Relaxed crystal structures

Zn3GaSbTe3 (Pmm2), relaxed in r2SCAN+rVV10:
{"group": "Pmm2", "cell": {"a": 4.306, "b": 8.648, "c": 6.076}, "sites": [["Ga", "1a", 0, 0, 0], ["Zn", "1b", 0, 0.5, 0.002], ["Zn", "2h", 0.5, 0.2446, 0.4859], ["Sb", "1c", 0.5, 0, 0.2421], ["Te", "1d", 0.5, 0.5, 0.25], ["Te", "2g", 0, 0.2521, 0.7424]]}

Zn3CoTe4 (P-43m), relaxed in r2SCAN+rVV10:
{"group": "P-43m", "cell": {"a": 6.046}, "sites": [["Co", "1a", 0, 0, 0], ["Zn", "3c", 0, 0.5, 0.5], ["Te", "4e", 0.2465, 0.2465, 0.2465]]}

Zn7CoTe8 (F-43m), relaxed in r2SCAN+rVV10:
{"group": "F-43m", "cell": {"a": 12.131}, "sites": [["Co", "4a", 0, 0, 0], ["Zn", "4b", 0.5, 0.5, 0.5], ["Zn", "24g", 0.0003, 0.25, 0.25], ["Te", "16e", 0.1235, 0.1235, 0.1235], ["Te", "16e", 0.625, 0.625, 0.625]]}

Zn7CoTe8 (P-4m2), relaxed in r2SCAN+rVV10:
{"group": "P-4m2", "cell": {"a": 4.286, "c": 24.228}, "sites": [["Co", "1a", 0, 0, 0], ["Zn", "2f", 0.5, 0.5, 0.1223], ["Zn", "2e", 0, 0, 0.2482], ["Zn", "2f", 0.5, 0.5, 0.3741], ["Zn", "1d", 0, 0, 0.5], ["Te", "2g", 0, 0.5, 0.059], ["Te", "2g", 0, 0.5, 0.3111], ["Te", "2g", 0, 0.5, 0.563], ["Te", "2g", 0, 0.5, 0.8148]]}

Zn7CoTe8 (Pmm2), relaxed in r2SCAN+rVV10:
{"group": "Pmm2", "cell": {"a": 4.286, "b": 8.579, "c": 12.11}, "sites": [["Co", "1a", 0, 0, 0], ["Zn", "1b", 0, 0.5, -0.0017], ["Zn", "1a", 0, 0, 0.4991], ["Zn", "1b", 0, 0.5, 0.4989], ["Zn", "2h", 0.5, 0.2485, 0.2473], ["Zn", "2h", 0.5, 0.2493, 0.7507], ["Te", "1c", 0.5, 0, 0.1189], ["Te", "1c", 0.5, 0, 0.6245], ["Te", "1d", 0.5, 0.5, 0.1237], ["Te", "1d", 0.5, 0.5, 0.6253], ["Te", "2g", 0, 0.2494, 0.3732], ["Te", "2g", 0, 0.2457, 0.8768]]}
